Relaxed structures from a DFT study of these cases:
- H2 adsorbed on β-Si3N4(0001) with 6.0 OH and 6.0 NH per nm², carrying the product of O-H* + Ru(EtCp)2 → O-Ru(EtCp)* + EtCpH
- the reaction Ru(EtCp)* + H2 → RuH(EtCp)* + H* (with that H on an atom that held the fragment) on β-Si3N4(0001) with 6.0 OH and 6.0 NH per nm², carrying the product of O-H* + Ru(EtCp)2 → O-Ru(EtCp)* + EtCpH
- the reaction Ru(EtCp)* + H2 → RuH* + EtCpH on β-Si3N4(0001) with 6.0 OH and 6.0 NH per nm², carrying the product of O-H* + Ru(EtCp)2 → O-Ru(EtCp)* + EtCpH

They can include metastable forms and reference structures, such as a clean host or a free molecule. Learned potentials proposed many of the starting structures, and made any amorphous part.

A slab (C7H44N60O9RuSi45), relaxed in r2SCAN+rVV10 with the first 60 atoms held:
166
Lattice="13.1581 0 0 -6.5791 11.3953 0 0 0 27.5" pbc="T T F"
H 10.907 0.976 6
H 6.859 1.361 6
H 1.971 1.461 6
H 4.328 4.775 6
H 0.28 5.159 6
H 8.55 5.26 6
H -2.251 8.573 6
H 6.859 8.958 6
H 1.971 9.058 6
H 4.546 1.866 6.36
H -0.657 2.727 6.36
H 9.268 3.005 6.359
H -2.033 5.664 6.36
H 5.922 6.525 6.36
H 2.69 6.803 6.359
H 4.546 9.463 6.36
H -0.657 10.323 6.36
H -3.89 10.602 6.359
N 8.772 0 7.197
Si 10.487 0.212 7.197
Si 7.731 1.378 7.197
Si 1.52 2.207 7.197
N -0.203 2.392 7.197
N 4.609 2.426 7.197
N 8.752 2.779 7.197
N 2.193 3.798 7.197
Si 3.908 4.011 7.197
Si 1.152 5.177 7.197
Si 8.099 6.006 7.197
N -1.97 6.225 7.197
N 6.376 6.19 7.197
N 2.173 6.577 7.197
N -4.386 7.597 7.197
Si -2.672 7.809 7.197
Si 7.731 8.975 7.197
Si 1.52 9.804 7.197
N -0.203 9.989 7.197
N 4.609 10.023 7.197
N -4.406 10.375 7.197
N 4.386 0 8.649
N 10.985 1.02 8.649
N 1.97 1.372 8.649
N 6.782 1.406 8.649
Si 5.059 1.591 8.649
Si -1.152 2.42 8.649
Si 9.251 3.586 8.649
N -2.193 3.798 8.649
N 4.406 4.818 8.649
N 0.203 5.205 8.649
N 8.549 5.171 8.649
Si -1.52 5.39 8.649
Si 5.427 6.218 8.649
Si 2.672 7.384 8.649
N 4.386 7.597 8.649
N -2.173 8.617 8.649
N 1.97 8.969 8.649
N 6.782 9.003 8.649
Si 5.059 9.188 8.649
Si -1.152 10.017 8.649
Si -3.908 11.183 8.649
N 8.773 0.006 10.115
Si 10.492 0.2 10.097
Si 7.736 1.392 10.104
Si 1.504 2.209 10.099
N -0.221 2.399 10.1
N 4.614 2.406 10.102
N 8.758 2.799 10.102
N 2.194 3.797 10.121
Si 3.916 3.993 10.099
Si 1.162 5.188 10.097
Si 8.08 6.003 10.104
N -1.968 6.209 10.096
N 6.356 6.189 10.102
N 2.186 6.589 10.099
N 8.765 7.594 10.144
Si -2.671 7.795 10.096
Si 7.737 8.989 10.098
Si 1.51 9.809 10.098
N -0.217 9.995 10.102
N 4.619 10.008 10.097
N -4.401 10.389 10.096
N 10.997 0.994 11.548
N 0.219 5.223 11.547
N -2.194 8.606 11.535
N 1.984 8.991 11.539
N 1.935 1.374 11.551
N 6.794 1.421 11.556
Si 5.075 1.577 11.568
Si -1.166 2.406 11.562
Si 9.244 3.603 11.566
N 4.417 4.787 11.553
N 8.522 5.184 11.566
Si -1.501 5.387 11.557
Si 5.411 6.198 11.563
Si 2.663 7.409 11.559
N 6.798 9.016 11.55
Si 5.07 9.177 11.555
Si -1.163 9.998 11.567
Si -3.915 11.201 11.557
N -2.201 11.391 11.649
N -2.194 3.8 11.661
N 4.387 7.59 11.66
N -2.02 6.253 12.946
N -0.162 9.944 12.938
Si 10.457 0.221 13.01
Si 7.713 1.344 13.034
Si 1.533 2.215 13.019
N -0.172 2.422 12.971
N 4.559 2.438 12.968
N 8.764 2.716 12.961
Si 3.886 4.014 13.019
Si 1.15 5.161 13.014
Si 8.105 6 13.047
N 6.409 6.231 12.973
N 2.174 6.533 12.961
Si -2.638 7.853 13.022
Si 7.709 8.971 13.029
Si 1.519 9.807 13.016
N 4.55 10.033 12.963
N -4.402 10.327 12.965
N 2.186 11.388 13.141
N 2.187 3.798 13.151
N -4.387 7.6 13.303
H 4.124 1.812 13.645
H 9.539 2.612 13.616
H -0.477 3.138 13.63
H -2.452 5.636 13.633
H 2.935 6.46 13.635
H 6.095 6.953 13.622
H 4.037 9.414 13.593
H -3.612 10.221 13.605
H -0.687 9.89 13.81
H 8.451 4.151 14.139
H 5.896 9.574 14.056
H 1.875 0.427 14.236
H 11.847 1.397 14.222
H 5.268 5.196 14.233
O 10.934 1.079 14.315
O 2.045 1.379 14.325
H 6.043 2.003 14.281
O 4.353 4.883 14.321
O 0.171 5.131 14.322
O 8.596 5.103 14.315
H -0.525 5.805 14.274
H 1.824 8.052 14.288
O -2.247 8.699 14.325
O 2.06 8.991 14.325
O 6.649 8.977 14.267
O 6.78 1.381 14.362
Ru -3.741 8.043 15.57
H 7.098 10.469 16.271
H 6.753 7.744 16.634
H -4.508 11.172 16.718
C 7.782 7.847 16.94
H 8.518 5.74 16.995
C -5.278 10.462 17.033
C 8.714 6.792 17.129
C -4.687 9.096 17.116
C -3.17 7.377 17.471
C -3.323 8.794 17.485
H -2.256 6.833 17.661
H -2.55 9.522 17.686
H 0.294 0.507 18.306
C -5.861 10.901 18.381
H 6.508 10.219 18.702
H -5.092 10.913 19.155

A slab (C7H46N60O9RuSi45), relaxed in r2SCAN+rVV10 with the first 60 atoms held:
168
Lattice="13.1581 0 0 -6.5791 11.3953 0 0 0 27.5" pbc="T T F"
H 10.907 0.976 6
H 6.859 1.361 6
H 1.971 1.461 6
H 4.328 4.775 6
H 0.28 5.159 6
H 8.55 5.26 6
H -2.251 8.573 6
H 6.859 8.958 6
H 1.971 9.058 6
H 4.546 1.866 6.36
H -0.657 2.727 6.36
H 9.268 3.005 6.359
H -2.033 5.664 6.36
H 5.922 6.525 6.36
H 2.69 6.803 6.359
H 4.546 9.463 6.36
H -0.657 10.323 6.36
H -3.89 10.602 6.359
N 8.772 0 7.197
Si 10.487 0.212 7.197
Si 7.731 1.378 7.197
Si 1.52 2.207 7.197
N -0.203 2.392 7.197
N 4.609 2.426 7.197
N 8.752 2.779 7.197
N 2.193 3.798 7.197
Si 3.908 4.011 7.197
Si 1.152 5.177 7.197
Si 8.099 6.006 7.197
N -1.97 6.225 7.197
N 6.376 6.19 7.197
N 2.173 6.577 7.197
N -4.386 7.597 7.197
Si -2.672 7.809 7.197
Si 7.731 8.975 7.197
Si 1.52 9.804 7.197
N -0.203 9.989 7.197
N 4.609 10.023 7.197
N -4.406 10.375 7.197
N 4.386 0 8.649
N 10.985 1.02 8.649
N 1.97 1.372 8.649
N 6.782 1.406 8.649
Si 5.059 1.591 8.649
Si -1.152 2.42 8.649
Si 9.251 3.586 8.649
N -2.193 3.798 8.649
N 4.406 4.818 8.649
N 0.203 5.205 8.649
N 8.549 5.171 8.649
Si -1.52 5.39 8.649
Si 5.427 6.218 8.649
Si 2.672 7.384 8.649
N 4.386 7.597 8.649
N -2.173 8.617 8.649
N 1.97 8.969 8.649
N 6.782 9.003 8.649
Si 5.059 9.188 8.649
Si -1.152 10.017 8.649
Si -3.908 11.183 8.649
N 8.774 0.005 10.117
Si 10.493 0.2 10.098
Si 7.736 1.391 10.103
Si 1.504 2.208 10.099
N -0.221 2.401 10.1
N 4.614 2.406 10.101
N 8.76 2.797 10.1
N 2.193 3.798 10.125
Si 3.915 3.993 10.099
Si 1.161 5.189 10.098
Si 8.081 6.005 10.101
N -1.969 6.208 10.097
N 6.357 6.19 10.1
N 2.187 6.589 10.099
N 8.765 7.594 10.144
Si -2.67 7.797 10.1
Si 7.738 8.989 10.099
Si 1.509 9.808 10.098
N -0.217 9.993 10.101
N 4.623 10.009 10.099
N -4.402 10.388 10.094
N 11 0.996 11.549
N 0.219 5.229 11.55
N -2.194 8.6 11.54
N 1.987 8.991 11.539
N 1.933 1.371 11.551
N 6.795 1.423 11.555
Si 5.075 1.575 11.566
Si -1.165 2.41 11.563
Si 9.246 3.604 11.561
N 4.418 4.787 11.554
N 8.524 5.184 11.561
Si -1.502 5.395 11.561
Si 5.412 6.199 11.561
Si 2.666 7.409 11.557
N 6.802 9.015 11.556
Si 5.075 9.178 11.558
Si -1.164 9.993 11.567
Si -3.914 11.197 11.555
N -2.2 11.389 11.642
N -2.193 3.805 11.664
N 4.389 7.591 11.658
N -0.155 9.961 12.931
Si 10.462 0.222 13.011
Si 7.714 1.34 13.032
Si 1.534 2.213 13.02
N -0.17 2.428 12.971
N 4.558 2.435 12.968
N 8.769 2.711 12.955
Si 3.889 4.012 13.02
Si 1.153 5.163 13.016
Si 8.107 6.002 13.04
N 6.41 6.238 12.967
N -2.017 6.257 12.963
N 2.183 6.532 12.961
Si 7.722 8.966 13.032
Si 1.522 9.808 13.014
N 4.557 10.034 12.967
N -4.386 10.321 12.966
Si -2.636 7.864 13.05
N 2.192 11.388 13.144
N 2.188 3.798 13.16
N -4.383 7.595 13.322
H 4.117 1.809 13.641
H 9.549 2.6 13.604
H -0.473 3.149 13.626
H -2.487 5.639 13.622
H 2.951 6.451 13.628
H 6.097 6.96 13.616
H 4.041 9.415 13.596
H -3.562 10.165 13.56
H -0.69 9.885 13.797
H 8.433 4.113 14.056
H 5.908 9.575 14.076
H 1.92 0.401 14.169
H 11.853 1.403 14.215
H 5.274 5.201 14.223
H -0.565 5.799 14.189
H 1.842 8.036 14.25
O 10.939 1.085 14.313
O 2.045 1.358 14.313
H 6.035 1.998 14.264
O 4.362 4.882 14.32
O 8.572 5.059 14.283
O 0.157 5.157 14.314
O -2.227 8.798 14.275
O 2.055 8.98 14.32
O 6.663 8.979 14.278
O 6.783 1.39 14.36
Ru -3.589 8.019 15.705
H -4.798 9.273 15.755
H -4.058 9.71 15.76
H -2.42 5.319 15.93
C -2.824 6.158 16.474
H 8.149 5.67 16.612
H 6.305 7.982 16.658
C 8.958 6.326 16.885
H -1.044 7.461 16.855
C -2.091 7.251 17.023
H 6.178 6.54 17.673
C -4.309 7.492 17.687
C 6.317 7.622 17.689
C -2.993 8.084 17.748
H 5.466 8.055 18.215
H -2.735 8.996 18.266
C 7.623 8.004 18.375
H 7.698 9.091 18.465
H 7.628 7.617 19.401

A slab (C7H46N60O9RuSi45), relaxed in r2SCAN+rVV10 with the first 60 atoms held:
168
Lattice="13.1581 0 0 -6.5791 11.3953 0 0 0 27.5" pbc="T T F"
H 10.907 0.976 6
H 6.859 1.361 6
H 1.971 1.461 6
H 4.328 4.775 6
H 0.28 5.159 6
H 8.55 5.26 6
H -2.251 8.573 6
H 6.859 8.958 6
H 1.971 9.058 6
H 4.546 1.866 6.36
H -0.657 2.727 6.36
H 9.268 3.005 6.359
H -2.033 5.664 6.36
H 5.922 6.525 6.36
H 2.69 6.803 6.359
H 4.546 9.463 6.36
H -0.657 10.323 6.36
H -3.89 10.602 6.359
N 8.772 0 7.197
Si 10.487 0.212 7.197
Si 7.731 1.378 7.197
Si 1.52 2.207 7.197
N -0.203 2.392 7.197
N 4.609 2.426 7.197
N 8.752 2.779 7.197
N 2.193 3.798 7.197
Si 3.908 4.011 7.197
Si 1.152 5.177 7.197
Si 8.099 6.006 7.197
N -1.97 6.225 7.197
N 6.376 6.19 7.197
N 2.173 6.577 7.197
N -4.386 7.597 7.197
Si -2.672 7.809 7.197
Si 7.731 8.975 7.197
Si 1.52 9.804 7.197
N -0.203 9.989 7.197
N 4.609 10.023 7.197
N -4.406 10.375 7.197
N 4.386 0 8.649
N 10.985 1.02 8.649
N 1.97 1.372 8.649
N 6.782 1.406 8.649
Si 5.059 1.591 8.649
Si -1.152 2.42 8.649
Si 9.251 3.586 8.649
N -2.193 3.798 8.649
N 4.406 4.818 8.649
N 0.203 5.205 8.649
N 8.549 5.171 8.649
Si -1.52 5.39 8.649
Si 5.427 6.218 8.649
Si 2.672 7.384 8.649
N 4.386 7.597 8.649
N -2.173 8.617 8.649
N 1.97 8.969 8.649
N 6.782 9.003 8.649
Si 5.059 9.188 8.649
Si -1.152 10.017 8.649
Si -3.908 11.183 8.649
N 8.773 0.005 10.115
Si 10.492 0.2 10.097
Si 7.736 1.392 10.103
Si 1.504 2.209 10.099
N -0.221 2.398 10.099
N 4.614 2.406 10.102
N 8.759 2.798 10.101
N 2.194 3.797 10.121
Si 3.916 3.993 10.099
Si 1.162 5.188 10.097
Si 8.08 6.004 10.103
N -1.968 6.209 10.096
N 6.356 6.19 10.101
N 2.186 6.59 10.099
N 8.766 7.594 10.144
Si -2.671 7.796 10.097
Si 7.738 8.989 10.098
Si 1.51 9.809 10.098
N -0.218 9.993 10.102
N 4.619 10.008 10.097
N -4.401 10.389 10.096
N 10.998 0.994 11.548
N 0.219 5.223 11.546
N -2.194 8.605 11.538
N 1.982 8.991 11.54
N 1.935 1.374 11.552
N 6.795 1.423 11.555
Si 5.075 1.577 11.568
Si -1.166 2.406 11.561
Si 9.245 3.604 11.564
N 4.417 4.786 11.554
N 8.521 5.183 11.565
Si -1.501 5.386 11.556
Si 5.411 6.198 11.563
Si 2.663 7.409 11.559
N 6.799 9.015 11.55
Si 5.071 9.177 11.555
Si -1.163 9.998 11.568
Si -3.916 11.2 11.559
N -2.201 11.39 11.65
N -2.194 3.8 11.658
N 4.386 7.59 11.66
N -2.02 6.25 12.947
N -0.16 9.948 12.937
Si 10.459 0.222 13.011
Si 7.715 1.345 13.033
Si 1.531 2.216 13.019
N -0.173 2.422 12.971
N 4.559 2.437 12.97
N 8.767 2.716 12.959
Si 3.886 4.013 13.02
Si 1.15 5.161 13.014
Si 8.104 5.998 13.045
N 6.408 6.23 12.972
N 2.174 6.534 12.961
Si -2.638 7.85 13.026
Si 7.71 8.97 13.028
Si 1.522 9.808 13.016
N 4.552 10.034 12.963
N -4.403 10.326 12.965
N 2.186 3.798 13.15
N 2.189 11.389 13.142
N 8.77 7.597 13.302
H 4.12 1.809 13.643
H 9.544 2.611 13.613
H -0.478 3.141 13.628
H -2.454 5.633 13.632
H 2.935 6.46 13.635
H 6.096 6.952 13.621
H 4.039 9.415 13.593
H -3.617 10.227 13.611
H -0.677 9.938 13.814
H 8.45 4.145 14.128
H 5.9 9.575 14.061
H 11.85 1.401 14.218
H 5.268 5.194 14.234
H 1.879 0.433 14.252
O 10.937 1.08 14.315
O 2.041 1.387 14.329
H 6.037 1.998 14.269
O 4.352 4.882 14.322
O 0.169 5.132 14.32
O 8.594 5.096 14.311
H -0.53 5.803 14.266
H 1.826 8.052 14.285
O -2.253 8.687 14.337
O 2.062 8.99 14.324
O 6.65 8.975 14.268
O 6.784 1.388 14.36
H -2.219 10.855 15.507
H 4.365 0.194 15.639
Ru -3.756 8.02 15.571
H 7.013 10.379 16.344
H 6.74 7.649 16.617
H -4.603 11.109 16.782
H 8.545 5.671 16.935
C 7.767 7.764 16.929
C 8.719 6.724 17.098
C -4.728 9.021 17.14
C -5.351 10.375 17.094
C -3.178 7.325 17.459
C -3.36 8.737 17.506
H -2.255 6.794 17.641
H -2.605 9.474 17.736
H 0.207 0.367 18.414
C -5.922 10.77 18.46
H 6.471 10.062 18.78
H -5.139 10.785 19.22

A slab (C7H44N60O9RuSi45), relaxed in r2SCAN+rVV10 with the first 60 atoms held:
166
Lattice="13.1581 0 0 -6.5791 11.3953 0 0 0 27.5" pbc="T T F"
H 10.907 0.976 6
H 6.859 1.361 6
H 1.971 1.461 6
H 4.328 4.775 6
H 0.28 5.159 6
H 8.55 5.26 6
H -2.251 8.573 6
H 6.859 8.958 6
H 1.971 9.058 6
H 4.546 1.866 6.36
H -0.657 2.727 6.36
H 9.268 3.005 6.359
H -2.033 5.664 6.36
H 5.922 6.525 6.36
H 2.69 6.803 6.359
H 4.546 9.463 6.36
H -0.657 10.323 6.36
H -3.89 10.602 6.359
N 8.772 0 7.197
Si 10.487 0.212 7.197
Si 7.731 1.378 7.197
Si 1.52 2.207 7.197
N -0.203 2.392 7.197
N 4.609 2.426 7.197
N 8.752 2.779 7.197
N 2.193 3.798 7.197
Si 3.908 4.011 7.197
Si 1.152 5.177 7.197
Si 8.099 6.006 7.197
N -1.97 6.225 7.197
N 6.376 6.19 7.197
N 2.173 6.577 7.197
N -4.386 7.597 7.197
Si -2.672 7.809 7.197
Si 7.731 8.975 7.197
Si 1.52 9.804 7.197
N -0.203 9.989 7.197
N 4.609 10.023 7.197
N -4.406 10.375 7.197
N 4.386 0 8.649
N 10.985 1.02 8.649
N 1.97 1.372 8.649
N 6.782 1.406 8.649
Si 5.059 1.591 8.649
Si -1.152 2.42 8.649
Si 9.251 3.586 8.649
N -2.193 3.798 8.649
N 4.406 4.818 8.649
N 0.203 5.205 8.649
N 8.549 5.171 8.649
Si -1.52 5.39 8.649
Si 5.427 6.218 8.649
Si 2.672 7.384 8.649
N 4.386 7.597 8.649
N -2.173 8.617 8.649
N 1.97 8.969 8.649
N 6.782 9.003 8.649
Si 5.059 9.188 8.649
Si -1.152 10.017 8.649
Si -3.908 11.183 8.649
N 8.77 0.004 10.112
Si 10.488 0.204 10.097
Si 7.735 1.391 10.103
Si 1.503 2.21 10.097
N -0.221 2.399 10.099
N 4.611 2.404 10.101
N 8.756 2.799 10.099
N 2.194 3.798 10.121
Si 3.915 3.992 10.098
Si 1.165 5.192 10.097
Si 8.082 6.002 10.101
N -1.964 6.21 10.098
N 6.36 6.187 10.098
N 2.189 6.591 10.101
N 8.771 7.591 10.143
Si -2.667 7.796 10.097
Si 7.739 8.981 10.096
Si 1.511 9.807 10.101
N -0.218 9.993 10.102
N 4.623 10.014 10.098
N -4.403 10.386 10.097
N 10.967 1.021 11.538
N 1.936 1.374 11.549
N 0.224 5.226 11.548
N -2.19 8.607 11.541
N 1.984 8.991 11.543
N 6.799 8.985 11.547
N 6.792 1.424 11.554
Si 5.073 1.577 11.567
Si -1.169 2.406 11.56
Si 9.249 3.598 11.563
N 4.418 4.787 11.55
N 8.528 5.18 11.56
Si -1.494 5.388 11.557
Si 5.41 6.2 11.555
Si 2.67 7.414 11.563
Si 5.069 9.188 11.563
Si -1.156 10.001 11.571
Si -3.92 11.2 11.558
N -2.191 3.806 11.663
N 4.393 7.593 11.656
N -2.204 11.388 11.658
N -0.148 9.95 12.935
N 4.594 10.086 12.922
Si 10.464 0.225 13.008
Si 7.712 1.343 13.032
Si 1.534 2.22 13.014
N -0.169 2.421 12.966
N 4.557 2.439 12.967
N 8.76 2.721 12.963
Si 3.888 4.017 13.017
Si 1.156 5.165 13.015
Si 8.105 5.986 13.037
N 6.409 6.219 12.965
N -2.002 6.255 12.956
N 2.179 6.536 12.961
Si -2.632 7.849 13.022
Si 7.701 8.957 13.006
Si 1.545 9.807 13.028
N -4.418 10.32 12.968
N 8.769 0.001 13.144
N 2.19 3.801 13.153
N -4.378 7.587 13.295
H 4.112 1.816 13.64
H 9.545 2.598 13.605
H -0.483 3.126 13.632
H -2.454 5.637 13.629
H 2.93 6.484 13.647
H 6.09 6.947 13.602
H -3.619 10.203 13.595
H 4.612 9.561 13.787
H -0.651 9.998 13.816
H 8.452 4.131 14.103
H 1.894 0.428 14.204
H 11.85 1.367 14.249
H 5.28 5.194 14.209
H -0.535 5.801 14.239
O 10.923 1.091 14.319
O 2.059 1.38 14.312
H 6.028 2.001 14.256
O 4.367 4.88 14.32
O 0.172 5.141 14.322
O 8.586 5.083 14.306
H 1.786 8.058 14.31
O -2.296 8.698 14.348
O 6.646 8.899 14.269
O 6.769 1.384 14.354
O 2.025 8.993 14.355
H 7.138 8.595 15.062
Ru -3.786 7.998 15.54
H -5.677 10.848 15.853
H 7.093 6.571 16.72
H 9.538 5.454 16.755
C -5.841 10.853 16.931
C 9.313 6.482 16.988
C 8.018 7.077 16.96
H 6.128 9.052 16.959
H 13.051 0.116 17.132
C 8.154 8.467 17.258
C -2.895 7.501 17.367
C 7.032 9.444 17.435
H -4.959 11.285 17.405
H -1.827 7.367 17.46
C -3.603 8.723 17.517
H -3.17 9.68 17.77
H 6.809 9.479 18.509

A slab (C7H46N60O9RuSi45), relaxed in r2SCAN+rVV10 with the first 60 atoms held:
168
Lattice="13.1581 0 0 -6.5791 11.3953 0 0 0 27.5" pbc="T T F"
H 10.907 0.976 6
H 6.859 1.361 6
H 1.971 1.461 6
H 4.328 4.775 6
H 0.28 5.159 6
H 8.55 5.26 6
H -2.251 8.573 6
H 6.859 8.958 6
H 1.971 9.058 6
H 4.546 1.866 6.36
H -0.657 2.727 6.36
H 9.268 3.005 6.359
H -2.033 5.664 6.36
H 5.922 6.525 6.36
H 2.69 6.803 6.359
H 4.546 9.463 6.36
H -0.657 10.323 6.36
H -3.89 10.602 6.359
N 8.772 0 7.197
Si 10.487 0.212 7.197
Si 7.731 1.378 7.197
Si 1.52 2.207 7.197
N -0.203 2.392 7.197
N 4.609 2.426 7.197
N 8.752 2.779 7.197
N 2.193 3.798 7.197
Si 3.908 4.011 7.197
Si 1.152 5.177 7.197
Si 8.099 6.006 7.197
N -1.97 6.225 7.197
N 6.376 6.19 7.197
N 2.173 6.577 7.197
N -4.386 7.597 7.197
Si -2.672 7.809 7.197
Si 7.731 8.975 7.197
Si 1.52 9.804 7.197
N -0.203 9.989 7.197
N 4.609 10.023 7.197
N -4.406 10.375 7.197
N 4.386 0 8.649
N 10.985 1.02 8.649
N 1.97 1.372 8.649
N 6.782 1.406 8.649
Si 5.059 1.591 8.649
Si -1.152 2.42 8.649
Si 9.251 3.586 8.649
N -2.193 3.798 8.649
N 4.406 4.818 8.649
N 0.203 5.205 8.649
N 8.549 5.171 8.649
Si -1.52 5.39 8.649
Si 5.427 6.218 8.649
Si 2.672 7.384 8.649
N 4.386 7.597 8.649
N -2.173 8.617 8.649
N 1.97 8.969 8.649
N 6.782 9.003 8.649
Si 5.059 9.188 8.649
Si -1.152 10.017 8.649
Si -3.908 11.183 8.649
N 8.774 0.005 10.116
Si 10.493 0.2 10.098
Si 7.736 1.391 10.103
Si 1.504 2.209 10.098
N -0.221 2.399 10.099
N 4.614 2.406 10.102
N 8.76 2.797 10.1
N 2.194 3.798 10.121
Si 3.915 3.993 10.099
Si 1.162 5.189 10.097
Si 8.08 6.003 10.103
N -1.968 6.209 10.097
N 6.357 6.191 10.101
N 2.186 6.59 10.099
N 8.766 7.593 10.143
Si -2.67 7.796 10.098
Si 7.738 8.988 10.097
Si 1.51 9.809 10.098
N -0.218 9.993 10.102
N 4.621 10.008 10.099
N -4.401 10.388 10.096
N 10.998 0.995 11.549
N 0.22 5.225 11.547
N -2.195 8.605 11.539
N 1.983 8.991 11.54
N 6.799 9.011 11.549
N 1.936 1.374 11.55
N 6.795 1.419 11.554
Si 5.076 1.577 11.568
Si -1.165 2.407 11.562
Si 9.246 3.602 11.563
N 4.417 4.788 11.552
N 8.521 5.18 11.562
Si -1.5 5.389 11.559
Si 5.41 6.199 11.561
Si 2.664 7.41 11.559
Si 5.072 9.178 11.558
Si -1.163 9.998 11.569
Si -3.916 11.2 11.558
N -2.193 3.802 11.662
N 4.387 7.592 11.66
N -2.201 11.39 11.652
N -0.16 9.945 12.939
Si 10.462 0.22 13.012
Si 7.715 1.34 13.031
Si 1.535 2.22 13.015
N -0.17 2.424 12.971
N 4.563 2.44 12.969
N 8.766 2.711 12.956
Si 3.888 4.015 13.018
Si 1.151 5.164 13.014
Si 8.101 5.991 13.043
N 6.406 6.229 12.97
N -2.013 6.257 12.953
N 2.176 6.536 12.962
Si -2.641 7.855 13.03
Si 7.714 8.962 13.021
Si 1.523 9.806 13.017
N 4.562 10.036 12.967
N -4.404 10.323 12.965
N 2.189 3.803 13.147
N 2.191 11.386 13.142
N 8.77 7.588 13.299
H 4.123 1.814 13.643
H 9.543 2.606 13.609
H -0.474 3.141 13.629
H -2.453 5.642 13.636
H 2.939 6.46 13.634
H 6.097 6.951 13.621
H 4.059 9.416 13.605
H -3.609 10.211 13.6
H -0.678 9.938 13.815
H 8.433 4.127 14.106
H 5.942 9.575 14.124
H 1.906 0.439 14.233
H 11.851 1.398 14.223
H 5.27 5.197 14.228
O 10.936 1.082 14.316
O 2.057 1.394 14.319
H 6.038 1.987 14.278
O 4.355 4.884 14.32
O 0.17 5.136 14.32
O 8.578 5.076 14.303
H -0.534 5.802 14.256
H 1.831 8.048 14.282
O -2.285 8.718 14.334
O 2.063 8.988 14.325
O 6.68 8.952 14.283
O 6.785 1.377 14.36
Ru -3.738 7.942 15.581
H -2.272 10.91 15.619
H 4.135 0.226 15.764
H -5.323 10.751 15.97
H 9.619 5.365 16.721
H 7.169 6.477 16.669
H 6.247 8.966 16.81
H 13.148 0.004 17.017
C 9.385 6.386 16.978
C 8.085 6.974 16.954
C -5.713 10.75 16.988
C 8.209 8.354 17.286
C -2.828 7.399 17.383
C 7.085 9.33 17.405
H -1.762 7.266 17.493
C -3.55 8.613 17.563
H -4.952 11.187 17.637
H -3.126 9.567 17.839
H 6.75 9.329 18.45
